Relaxed surfaces of Ga4PbS4 (Pa-3)

Miller indices refer to the conventional cell with roughly a = 11.7 Å. A slab's termination, or an adsorbate's site, needn't be the most stable one. Unless it was free, the lattice is the bulk crystal's, which may come from another functional.

A (110) slab (64 Ga, 16 Pb and 64 S atoms), relaxed in r2SCAN:
144
Lattice="11.8409 0 0 0 16.7455 0 0 0 32.6613" pbc="T T F"
S 4.932 0.664 7.058
Pb 6.855 14.287 7.356
S 10.938 2.751 7.801
Ga 3.315 16.592 8.311
S 2.797 14.474 8.57
S 10.828 16.002 8.622
Ga 8.495 16.067 8.645
Ga 5.45 1.848 9.016
Ga 8.551 12.78 9.035
Ga 9.215 3.004 9.051
Pb 4.393 4.439 9.106
S 10.875 12.52 9.256
S 2.002 1.462 9.358
Ga 4.973 14.505 9.378
Ga 11.553 1.292 9.467
S 7.816 1.351 9.579
Pb 10.336 8.32 9.988
S 8.927 4.916 10.144
S 2.97 7.631 10.053
Ga 11.126 14.518 10.416
Ga 6.592 5.234 10.532
Ga 0.854 6.987 10.479
S 4.847 16.695 10.478
S 7.976 11.148 10.741
S 2.003 11.19 10.686
Ga 11.469 10.751 10.791
Ga 2.754 0.422 11.342
S 0.953 4.805 11.394
Ga 5.868 11.423 11.35
S 8.946 14.623 11.43
S 4.879 13.369 11.518
Ga 3.289 4.225 11.627
Ga 2.688 9.193 11.656
Pb 10.78 1.662 12.094
S 6.925 6.941 12.091
Ga 2.633 12.831 12.176
Pb 1.243 15.094 12.168
Ga 9.241 3.858 12.316
S 4.963 9.639 12.272
Ga 9.216 7.52 12.406
Ga 8.765 12.555 12.575
S 6.961 3.514 12.833
S 3.123 2.125 12.856
S 10.938 11.87 12.859
Ga 9.169 16.408 13.001
S 6.888 0.006 13.401
Ga 0.386 5.794 13.433
S 3.947 5.639 13.484
S 9.899 5.61 13.665
Ga 1 2.172 13.795
Ga 6.255 5.553 13.821
Pb 1.19 8.378 13.77
S 8.804 9.074 14.205
Ga 10.935 10.003 14.299
Ga 5.001 10.843 14.302
S 2.892 11.813 14.295
Ga 6.8 1.993 14.635
Pb 7.101 12.561 14.692
Ga 0.347 15.458 14.693
S 9.855 15.306 14.944
S 3.937 15.384 14.866
S 0.998 4.168 14.973
Ga 6.267 15.135 14.951
Ga 3.232 4.592 15.419
S 8.926 2.108 15.602
S 0.985 0.734 15.66
S 4.951 8.996 15.69
Ga 3.189 13.463 15.936
Ga 2.678 8.352 15.992
Pb 4.733 2.523 16.298
Ga 8.638 8.031 16.307
S 10.872 11.176 16.317
S 0.969 13.942 16.344
Ga 3.202 0.342 16.354
Pb 7.108 5.85 16.364
Ga 9.162 0.021 16.669
Ga 8.652 11.656 16.725
S 10.856 7.638 17.001
S 6.89 16.122 16.971
S 2.914 6.265 17.06
Ga 8.609 3.781 17.242
S 10.843 4.205 17.688
S 1.986 9.813 17.718
Ga 5.574 9.983 17.71
S 7.904 9.735 17.796
Ga 5.041 6.38 18.026
Ga 11.494 9.661 17.968
Pb 4.74 12.557 17.969
S 8.949 13.305 18.366
Ga 6.84 14.275 18.359
Ga 0.906 15.115 18.362
S 3.037 16.044 18.456
Ga 5.586 2.82 18.84
Ga 10.841 6.201 18.866
Pb 10.65 16.741 18.891
S 1.942 2.763 18.996
Ga 11.455 2.579 19.229
S 7.894 2.733 19.177
S 4.953 8.366 19.261
Ga 2.672 8.71 19.66
S 4.88 4.858 19.828
S 8.718 6.248 19.806
S 0.902 13.248 19.802
Ga 3.076 12.563 20.087
Ga 2.625 0.853 20.255
Ga 2.6 4.515 20.345
S 6.878 15.48 20.389
Pb 10.598 10.025 20.493
Ga 9.208 12.287 20.485
S 4.916 1.432 20.571
Pb 1.061 6.711 20.567
Ga 8.552 4.148 21.035
Ga 9.153 15.926 21.005
S 6.962 11.75 21.143
S 2.895 10.495 21.232
S 10.888 3.567 21.267
Ga 9.087 7.951 21.319
Ga 5.973 13.695 21.311
S 3.865 13.97 21.92
Ga 0.372 14.368 21.87
S 9.838 13.929 21.976
Ga 5.249 3.138 22.129
Ga 10.987 1.386 22.183
S 6.994 8.423 22.183
Ga 0.715 10.601 22.246
S 2.913 3.456 22.517
S 8.87 0.741 22.608
Pb 1.505 0.053 22.673
S 4.025 7.021 23.082
Ga 0.288 7.08 23.194
S 9.838 6.911 23.303
Ga 6.868 10.614 23.284
S 0.966 12.598 23.406
Pb 7.448 3.934 23.555
Ga 2.626 5.368 23.611
Ga 6.391 6.524 23.645
Ga 3.29 12.338 23.626
S 1.013 9.117 24.039
Ga 3.346 9.051 24.016
S 9.044 10.645 24.091
Ga 8.526 8.526 24.35
S 0.903 5.622 24.86
Pb 4.986 10.831 25.305
S 6.908 7.709 25.603

A (110) slab (64 Ga, 16 Pb and 64 S atoms), relaxed in r2SCAN with the first 90 atoms held:
144
Lattice="11.8409 0 0 0 16.7455 0 0 0 33.5659" pbc="T T F"
Ga 5.565 10.001 11.777
S 10.866 4.186 11.882
S 1.972 9.821 11.853
S 7.892 9.723 11.951
Ga 11.486 9.647 12.132
Pb 4.757 12.559 12.149
Ga 5.013 6.353 12.168
Ga 0.908 15.081 12.523
S 8.95 13.259 12.592
S 3.03 16.045 12.601
Ga 6.828 14.224 12.67
Pb 10.677 0 13.044
Ga 10.933 6.206 13.025
Ga 5.565 2.912 13.061
S 1.972 2.837 13.242
S 7.892 2.738 13.34
S 4.945 8.373 13.311
Ga 11.486 2.558 13.416
Ga 2.709 8.764 13.797
S 0.982 13.209 13.942
S 4.939 4.934 14.04
S 8.811 6.284 13.99
Ga 2.709 0.893 14.299
Ga 3.215 12.559 14.329
S 4.945 1.379 14.69
Ga 2.705 4.547 14.69
Pb 1.164 6.727 14.69
Pb 10.677 10.019 14.69
Ga 9.136 12.198 14.69
S 6.896 15.366 14.69
Ga 8.626 4.186 15.051
Ga 9.131 15.852 15.081
S 6.902 11.811 15.339
S 10.859 3.537 15.438
S 3.03 10.461 15.39
Ga 9.131 7.982 15.583
S 3.948 14.007 16.04
Ga 0.355 14.188 15.964
S 6.896 8.373 16.069
S 9.869 13.909 16.138
Pb 1.164 0 16.336
Ga 6.276 13.833 16.318
Ga 0.908 10.54 16.355
Ga 5.013 2.522 16.709
S 8.811 0.7 16.778
S 2.891 3.486 16.787
Ga 10.933 1.665 16.857
Pb 7.084 4.186 17.23
Ga 0.355 7.099 17.248
Ga 6.828 10.392 17.211
S 3.948 7.023 17.428
S 9.869 6.925 17.526
S 0.975 12.559 17.497
Ga 6.276 6.744 17.602
Ga 3.211 12.95 17.983
S 4.939 0.65 18.128
S 0.982 9.121 18.226
S 8.95 10.47 18.176
Ga 2.705 0 18.515
Ga 3.211 5.079 18.485
S 10.866 2.807 18.876
S 0.975 5.565 18.876
Ga 3.215 8.734 18.876
Pb 4.757 10.913 18.876
Pb 7.084 14.205 18.876
Ga 8.626 16.385 18.876
Ga 9.136 8.373 19.237
Ga 8.63 3.293 19.267
S 10.859 15.998 19.526
S 6.902 7.723 19.624
S 2.891 14.648 19.576
Ga 8.63 12.168 19.769
S 1.972 1.448 20.226
Ga 5.565 1.629 20.15
S 7.892 1.35 20.324
S 10.866 12.559 20.255
Ga 11.486 1.274 20.505
Pb 4.757 4.186 20.522
Ga 5.013 14.726 20.541
Ga 0.908 6.708 20.896
S 8.95 4.887 20.965
Ga 6.828 5.851 21.043
S 3.03 7.673 20.974
Pb 10.677 8.373 21.417
Ga 5.565 11.285 21.434
Ga 10.933 14.579 21.398
S 1.972 11.209 21.614
S 4.945 0 21.683
S 7.892 11.111 21.713
Ga 11.486 10.931 21.789
Ga 9.345 0.655 7.401
S 6.808 0.115 7.682
S 2.766 11.866 8.403
Ga 4.76 11.177 8.907
S 3.845 15.423 9.072
S 9.8 15.392 9.077
Ga 6.134 15.317 9.176
Ga 6.536 1.759 9.365
Pb 6.94 12.722 9.454
Ga 0.089 15.739 9.597
S 1.053 0.895 9.653
S 4.919 8.972 9.677
S 8.836 2.081 9.835
Ga 3.135 13.452 10.028
Pb 6.785 5.707 10.066
S 10.91 10.966 10.346
Ga 3.212 0.514 10.522
Pb 4.381 3.007 10.506
S 0.889 13.857 10.539
Ga 3.033 8.22 10.706
Ga 9.1 0.012 10.88
Ga 8.912 11.555 10.985
Ga 8.493 7.594 11.076
S 2.803 6.163 11.211
S 10.841 7.609 11.2
S 6.862 16.099 11.27
Ga 8.535 3.948 11.412
Ga 2.614 0.238 22.154
S 0.941 4.833 22.296
S 4.92 13.323 22.366
S 8.724 14.769 22.355
Ga 2.573 13.338 22.49
Ga 2.991 9.377 22.581
Ga 3.18 4.175 22.686
Ga 8.953 12.712 22.86
Ga 9.132 3.672 23.044
S 6.81 7.075 23.027
Pb 10.301 1.179 23.06
S 4.99 9.966 23.219
Ga 9.055 7.48 23.538
Pb 0.865 15.225 23.5
S 2.916 2.105 23.731
S 6.973 3.291 23.913
S 10.839 11.96 23.889
Ga 6.009 5.193 23.969
Pb 1.02 8.21 24.112
Ga 0.616 2.428 24.201
Ga 0.214 5.615 24.39
S 3.88 5.54 24.489
S 9.766 5.508 24.494
Ga 10.681 9.755 24.659
S 8.686 9.066 25.163
S 0.887 4.071 25.884
Ga 3.424 3.531 26.164

A (100) slab (32 Ga, 8 Pb and 32 S atoms), relaxed in r2SCAN with the first 24 atoms held:
72
Lattice="11.8409 0 0 0 11.8409 0 0 0 25.5506" pbc="T T F"
S 10.859 2.891 10.803
S 6.902 8.811 10.803
Pb 7.084 1.164 11.612
Pb 10.677 7.084 11.612
S 2.891 1.972 11.794
S 4.945 4.945 11.8
S 3.03 7.892 11.794
S 0.975 10.866 11.8
Ga 2.709 5.565 11.868
Ga 3.211 11.486 11.868
Ga 5.013 2.709 12.42
Ga 0.908 8.63 12.42
Ga 10.933 3.211 13.13
Ga 6.828 9.131 13.13
Ga 8.63 0.355 13.683
Ga 9.131 6.276 13.683
S 10.866 0.975 13.75
S 8.811 3.948 13.757
S 6.896 6.896 13.75
S 8.95 9.869 13.757
Pb 1.164 4.757 13.939
Pb 4.757 10.677 13.939
S 4.939 3.03 14.747
S 0.982 8.95 14.747
Pb 1.603 0.879 7.612
Pb 4.317 6.8 7.612
S 11.017 4.854 7.76
S 6.744 10.774 7.76
S 8.835 2.056 7.868
S 8.926 7.976 7.868
Ga 11.21 2.405 8.055
Ga 6.551 8.325 8.055
Ga 9.173 5.847 8.45
Ga 8.588 11.767 8.45
S 5.038 2.782 8.83
S 0.882 8.703 8.83
Ga 2.858 2.501 9.448
Ga 5.274 4.949 9.433
Ga 3.063 8.421 9.448
Ga 0.647 10.869 9.433
S 2.041 4.847 9.756
S 3.879 10.767 9.756
S 7.816 4.974 9.926
S 9.945 10.894 9.926
Ga 11.645 5.034 10.085
Ga 6.116 10.954 10.085
Ga 8.581 2.806 10.16
Ga 9.18 8.727 10.16
Ga 2.661 3.114 15.39
Ga 3.259 9.035 15.39
Ga 5.725 0.886 15.466
Ga 0.196 6.807 15.466
S 1.896 0.946 15.624
S 4.024 6.867 15.624
S 7.962 1.074 15.794
S 9.8 6.994 15.794
Ga 11.194 0.972 16.118
Ga 8.778 3.419 16.102
Ga 6.567 6.892 16.118
Ga 8.983 9.34 16.102
S 10.959 3.138 16.721
S 6.802 9.059 16.721
Ga 3.253 0.074 17.1
Ga 2.668 5.994 17.1
Ga 5.29 3.516 17.495
Ga 0.631 9.436 17.495
S 2.915 3.865 17.682
S 3.006 9.785 17.682
S 5.097 1.067 17.79
S 0.824 6.987 17.79
Pb 7.524 5.041 17.939
Pb 10.238 10.961 17.939

A (111) slab (64 Ga, 16 Pb and 64 S atoms), relaxed in r2SCAN:
144
Lattice="16.7455 0 0 8.3728 14.502 0 0 0 28.1654" pbc="T T F"
S 17.469 6.018 7.13
S 13.223 10.867 7.13
S 19.545 12.119 7.13
S 9.765 0.953 7.68
S 4.316 5.569 7.68
S 11.038 7.98 7.68
Ga 16.746 9.668 7.804
S 13.243 0.428 8.425
S 2.122 2.819 8.425
S 9.753 11.254 8.425
Ga 19.026 5.22 8.592
Ga 11.753 9.917 8.592
Ga 19.457 13.867 8.592
Ga 15.903 6.076 8.653
Ga 20.277 10.735 8.653
Ga 14.056 12.193 8.653
S 0 0 8.852
Pb 8.373 4.834 9.33
Ga 9.276 2.22 9.419
Ga 5.657 5.359 9.419
Ga 10.185 6.923 9.419
S 15.167 8.04 9.425
S 18.944 9.115 9.425
S 16.125 11.849 9.425
Ga 3.806 2.032 9.703
Ga 13.083 2.28 9.703
Ga 8.23 10.19 9.703
Ga 17.108 2.101 9.806
Ga 10.011 13.137 9.806
Ga 23.117 13.766 9.806
Pb 15.133 3.927 10.065
Pb 22.524 11.142 10.065
Pb 12.579 13.935 10.065
S 7.603 1.121 10.668
S 11.973 6.024 10.668
S 5.542 7.357 10.668
S 11.14 2.324 10.901
S 4.816 3.692 10.901
S 9.162 8.486 10.901
Pb 18.425 5.842 11.19
Pb 12.592 10.126 11.19
Pb 19.219 13.036 11.19
Ga 16.321 7.587 11.39
Ga 18.76 10.341 11.39
Ga 15.156 11.076 11.39
S 14.645 0.456 11.848
S 1.445 1.592 11.848
S 9.028 12.455 11.848
Ga 6.702 2.783 11.997
Ga 10.984 4.413 11.997
Ga 7.432 7.306 11.997
Ga 20.527 7.122 12.24
Ga 12.65 7.667 12.24
Ga 17.06 14.216 12.24
S 16.746 9.668 12.312
Ga 14.613 4.647 12.616
Ga 22.16 10.332 12.616
Ga 13.463 14.025 12.616
Pb 8.373 4.834 12.671
Ga 0 0 12.779
Ga 18.026 3.75 12.896
Ga 10.98 11.518 12.896
Ga 21.231 13.736 12.896
S 14.729 6.921 13.021
S 20.133 9.295 13.021
S 15.375 12.788 13.021
S 5.546 1.576 13.593
S 12.608 4.015 13.593
S 6.964 8.911 13.593
S 9.071 1.214 14.031
S 4.889 6.039 14.031
S 11.158 7.248 14.031
S 16.047 3.62 14.134
S 22.333 12.088 14.134
S 11.856 13.297 14.134
S 12.511 0.819 14.573
S 2.826 3.258 14.573
S 9.781 10.425 14.573
S 18.116 6.548 15.144
S 13.358 10.041 15.144
S 18.762 12.415 15.144
Ga 7.092 1.084 15.27
Ga 12.26 5.6 15.27
Ga 5.766 7.818 15.27
Ga 8.373 4.834 15.386
Pb 0 0 15.494
Ga 10.505 0.187 15.549
Ga 3.282 5.311 15.549
Ga 11.331 9.004 15.549
Ga 16.431 5.12 15.926
S 16.746 9.668 15.853
Ga 20.841 11.669 15.926
Ga 12.964 12.214 15.926
Ga 14.134 0.421 16.168
Ga 1.671 2.051 16.168
Ga 9.314 12.03 16.168
S 6.927 3.242 16.318
S 10.474 4.378 16.318
S 7.717 6.881 16.318
Ga 18.335 8.26 16.776
Ga 14.731 8.995 16.776
Ga 17.17 11.749 16.776
Pb 14.272 6.3 16.975
Pb 20.899 9.21 16.975
Pb 15.066 13.495 16.975
S 3.557 1.142 17.265
S 13.978 2.51 17.265
S 7.583 10.85 17.265
S 17.515 3.713 17.497
S 11.204 11.979 17.497
S 21.518 13.312 17.497
Pb 9.985 0.907 18.1
Pb 4.166 5.401 18.1
Pb 10.967 8.194 18.1
Ga 8.01 2.733 18.36
Ga 10.374 5.57 18.36
Ga 6.735 6.199 18.36
Ga 12.036 2.554 18.462
Ga 4.567 2.802 18.462
Ga 8.516 9.146 18.462
Ga 15.843 2.614 18.746
S 17.366 7.487 18.741
S 14.547 10.221 18.741
S 18.324 11.296 18.741
Ga 23.306 12.413 18.746
Ga 11.088 13.977 18.746
Pb 0 0 18.836
S 8.373 4.834 19.313
Ga 19.435 7.143 19.512
Ga 13.214 8.601 19.512
Ga 17.588 13.26 19.512
Ga 14.034 5.469 19.573
Ga 21.738 9.419 19.573
Ga 14.465 14.116 19.573
S 6.25 2.015 19.741
S 11.876 4.406 19.741
S 6.992 8.082 19.741
Ga 16.746 9.668 20.361
S 15.354 3.881 20.485
S 22.453 11.356 20.485
S 12.43 13.767 20.485
S 13.946 7.217 21.035
S 20.268 8.469 21.035
S 16.022 13.318 21.035

A (210) slab (64 Ga, 16 Pb and 64 S atoms), relaxed in r2SCAN with the first 44 atoms held:
144
Lattice="11.8409 0 0 0 26.477 0 0 0 24.8799" pbc="T T F"
S 4.939 10.182 10.736
S 0.982 23.42 10.736
S 0.975 0.436 11.132
S 8.811 11.478 11.115
S 4.945 13.675 11.132
S 8.95 24.717 11.115
Ga 2.705 9.609 11.23
Ga 3.215 22.848 11.23
Pb 1.164 4.775 11.354
Pb 4.757 18.013 11.354
Ga 8.626 9.153 11.458
Ga 9.136 22.391 11.458
S 10.859 8.414 11.62
S 6.902 21.653 11.62
Ga 3.211 0.653 11.716
Ga 2.709 13.892 11.716
Pb 1.164 11.677 11.919
Pb 4.757 24.916 11.919
S 8.811 5.299 11.995
S 8.95 18.538 11.995
Ga 10.933 6.189 12.374
Ga 6.828 19.428 12.374
Ga 5.013 7.049 12.505
Ga 0.908 20.287 12.505
S 2.891 7.939 12.885
S 3.03 21.178 12.885
Pb 7.084 1.561 12.96
Pb 10.677 14.8 12.96
Ga 9.131 12.585 13.164
Ga 8.63 25.824 13.164
S 4.939 4.824 13.26
S 0.982 18.063 13.26
Ga 2.705 4.086 13.421
Ga 3.215 17.324 13.421
Pb 7.084 8.464 13.526
Pb 10.677 21.702 13.526
Ga 8.626 3.629 13.65
Ga 9.136 16.868 13.65
S 6.896 12.802 13.748
S 10.866 26.041 13.748
S 2.891 1.76 13.765
S 3.03 14.999 13.765
S 10.859 3.057 14.144
S 6.902 16.295 14.144
Pb 6.879 12.414 7.148
Pb 10.882 25.653 7.148
S 2.962 5.262 7.602
S 2.958 18.5 7.602
Ga 0.84 4.654 7.794
Pb 10.28 5.961 7.8
Ga 5.081 17.893 7.794
Pb 7.481 19.2 7.8
S 0.884 2.213 7.98
S 5.036 15.451 7.98
Ga 8.553 10.48 8.246
Ga 9.209 23.718 8.246
S 10.848 10.149 8.398
S 2.864 12.352 8.396
S 6.914 23.387 8.398
S 3.056 25.59 8.396
Ga 2.789 1.243 8.715
Ga 3.132 14.482 8.715
S 6.954 0.416 8.908
Ga 9.27 0.564 8.87
S 10.807 13.655 8.908
Ga 8.491 13.803 8.87
S 6.983 3.89 9.078
S 10.778 17.128 9.078
S 7.961 8.373 9.247
Ga 5.056 12.136 9.231
S 9.8 21.611 9.247
Ga 0.864 25.375 9.231
Ga 11.451 7.99 9.334
S 1.973 8.452 9.326
Ga 6.311 21.229 9.334
S 3.947 21.691 9.326
Ga 2.678 6.265 9.603
Ga 3.243 19.504 9.603
Ga 9.065 4.404 9.756
Ga 8.696 17.643 9.756
Ga 5.837 8.393 9.858
Ga 0.083 21.631 9.858
Ga 11.009 11.697 10.13
Ga 6.752 24.935 10.13
S 4.971 6.415 10.22
S 0.949 19.653 10.22
S 3.96 2.367 10.267
Ga 0.251 2.47 10.284
S 1.96 15.606 10.267
Ga 5.67 15.708 10.284
Ga 6.402 2.18 10.371
S 9.829 2.174 10.428
S 7.933 15.413 10.428
Ga 11.359 15.418 10.371
Ga 0.482 11.059 14.509
S 3.908 11.064 14.452
S 2.012 24.303 14.452
Ga 5.439 24.297 14.509
Ga 6.171 10.769 14.596
S 9.88 10.871 14.613
Ga 11.59 24.007 14.596
S 7.881 24.11 14.613
Ga 5.089 1.542 14.75
S 10.891 6.824 14.66
Ga 0.832 14.78 14.75
S 6.87 20.062 14.66
Ga 11.758 4.846 15.022
Ga 6.004 18.084 15.022
Ga 3.145 8.834 15.124
Ga 2.776 22.073 15.124
Ga 8.598 6.973 15.277
Ga 9.163 20.212 15.277
Ga 5.53 5.248 15.546
Ga 0.39 18.487 15.546
Ga 10.977 1.102 15.649
S 7.893 4.786 15.554
S 2.041 4.866 15.633
Ga 6.785 14.341 15.649
S 9.868 18.025 15.554
S 3.88 18.104 15.633
S 1.063 9.349 15.802
S 4.858 22.587 15.802
Ga 3.35 12.674 16.01
S 1.034 12.822 15.972
Ga 2.57 25.912 16.01
S 4.887 26.06 15.972
Ga 8.709 11.995 16.165
Ga 9.052 25.234 16.165
S 8.785 0.887 16.484
S 4.927 3.09 16.482
S 8.976 14.125 16.484
S 0.993 16.328 16.482
Ga 2.632 2.759 16.634
Ga 3.288 15.997 16.634
S 6.805 11.026 16.9
S 10.957 24.264 16.9
Pb 4.36 7.277 17.08
Ga 6.76 8.584 17.085
Pb 1.561 20.516 17.08
Ga 11.001 21.823 17.085
S 8.883 7.977 17.278
S 8.878 21.215 17.278
Pb 0.959 0.824 17.732
Pb 4.962 14.063 17.732

A (201) slab (64 Ga, 16 Pb and 64 S atoms), relaxed in r2SCAN with the first 60 atoms held:
144
Lattice="11.8409 0 0 0 26.477 0 0 0 26.8407" pbc="T T F"
Ga 10.933 0.065 11.202
S 8.811 11.916 11.209
Ga 3.211 16.61 11.443
Ga 0.355 8.567 11.466
Pb 10.677 4.209 11.576
S 6.902 6.115 11.625
S 3.948 8.42 11.595
S 9.869 8.358 11.72
S 0.975 17.194 11.66
S 6.902 19.478 11.688
Ga 6.276 8.343 11.915
S 8.811 0.445 12.093
S 3.03 4.851 12.1
Ga 5.565 23.429 12.278
S 4.939 12.294 12.505
S 10.866 14.578 12.533
S 1.972 23.415 12.473
Pb 1.164 1.086 12.617
S 7.892 23.352 12.598
S 4.939 25.657 12.568
Ga 8.63 15.163 12.75
Ga 11.486 23.205 12.727
Ga 0.908 5.23 12.991
S 3.03 19.857 12.984
Ga 9.131 2.559 13.067
Ga 2.705 11.801 13.078
Ga 0.908 18.917 13.215
Pb 10.677 20.661 13.183
Ga 2.705 25.495 13.306
S 6.896 3.084 13.405
S 0.975 7.507 13.436
Ga 8.626 11.572 13.534
Ga 6.828 18.151 13.626
Pb 4.757 16.407 13.658
Ga 3.211 8.031 13.773
Ga 8.626 25.267 13.763
Ga 6.828 5.361 13.85
S 8.95 17.211 13.857
Ga 5.565 13.863 14.114
Ga 2.709 21.905 14.091
Pb 7.084 9.504 14.224
S 1.972 13.715 14.243
S 10.859 11.411 14.273
S 4.945 22.49 14.308
S 10.859 24.773 14.335
S 7.892 13.653 14.367
Ga 11.486 13.638 14.562
S 8.95 5.74 14.74
S 2.891 10.146 14.748
Ga 0.355 2.248 14.926
S 3.948 2.233 15.121
S 9.869 2.171 15.245
S 0.982 4.476 15.215
S 0.982 17.59 15.153
S 6.896 19.873 15.18
Pb 4.757 6.382 15.265
Ga 6.276 2.024 15.374
Ga 9.131 20.458 15.397
Ga 5.013 10.525 15.638
S 2.891 25.152 15.632
S 4.828 1.69 7.078
S 10.862 3.851 7.122
Ga 9.477 19.105 7.462
Pb 4.198 5.811 7.877
S 6.949 18.856 7.954
Ga 9.112 4.456 8.187
Ga 3.215 1.239 8.498
Pb 6.87 25.165 8.46
Ga 5.342 3.382 8.602
S 8.822 6.642 8.61
Ga 6.485 6.912 8.877
Ga 6.989 20.855 8.869
S 10.729 0.832 9.025
S 1.917 3.105 8.986
Ga 8.389 0.833 9.202
Ga 11.462 3.041 9.195
S 7.706 3.104 9.254
S 9.045 21.582 9.382
S 2.746 25.804 9.467
S 1.105 20.437 9.586
S 6.72 9.231 9.71
S 3.966 18.058 9.798
S 9.848 18.064 9.835
S 0.834 6.97 9.896
Ga 6.336 17.696 10.034
Pb 7.495 15.138 10.181
Ga 0.107 18.624 10.186
Ga 4.939 26.139 10.208
Ga 3.028 6.5 10.29
Pb 4.981 21.766 10.336
S 2.932 14.591 10.447
Ga 8.544 23.908 10.375
S 4.791 2.075 10.578
Ga 3.051 19.982 10.646
Ga 8.595 9.8 10.69
Pb 1.605 10.942 10.665
S 10.877 24.245 10.729
Ga 9.15 6.271 10.959
Ga 5.046 14.103 10.971
Ga 9.167 19.96 11.095
Ga 2.682 2.786 11.192
Ga 11.264 12.443 11.503
Ga 5.343 24.624 15.337
Ga 8.603 7.805 15.649
Ga 3.247 17.108 15.745
Ga 3.23 4.319 15.882
Ga 10.967 22.965 15.869
S 4.957 12.823 16.112
Ga 2.675 0.79 16.151
Ga 8.972 17.085 16.195
Pb 7.525 26.126 16.176
S 10.711 8.515 16.263
S 8.853 22.476 16.394
Ga 2.624 13.159 16.466
Pb 10.902 15.302 16.504
Ga 8.948 4.09 16.55
Ga 10.859 10.929 16.632
Ga 6.027 18.443 16.655
Pb 1.575 21.929 16.659
Ga 0.416 19.372 16.806
S 6.754 3.621 16.944
S 3.927 19.004 17.006
S 9.887 19.01 17.043
S 0.799 1.359 17.131
S 7.025 16.631 17.254
S 8.666 11.264 17.373
S 3.124 15.486 17.458
S 1.786 7.487 17.586
Ga 5.542 7.549 17.645
Ga 2.469 9.757 17.639
S 4.808 9.759 17.816
S 7.837 7.486 17.855
Ga 0.564 3.679 17.964
Ga 1.069 16.212 17.972
S 2.901 3.949 18.231
Ga 11.262 7.209 18.238
Ga 9.135 9.352 18.343
Pb 0.949 11.902 18.38
Ga 3.192 6.135 18.654
S 1.029 18.212 18.887
Pb 10.119 4.78 18.964
Ga 3.557 17.962 19.378
S 4.942 6.74 19.719
S 10.748 8.901 19.762
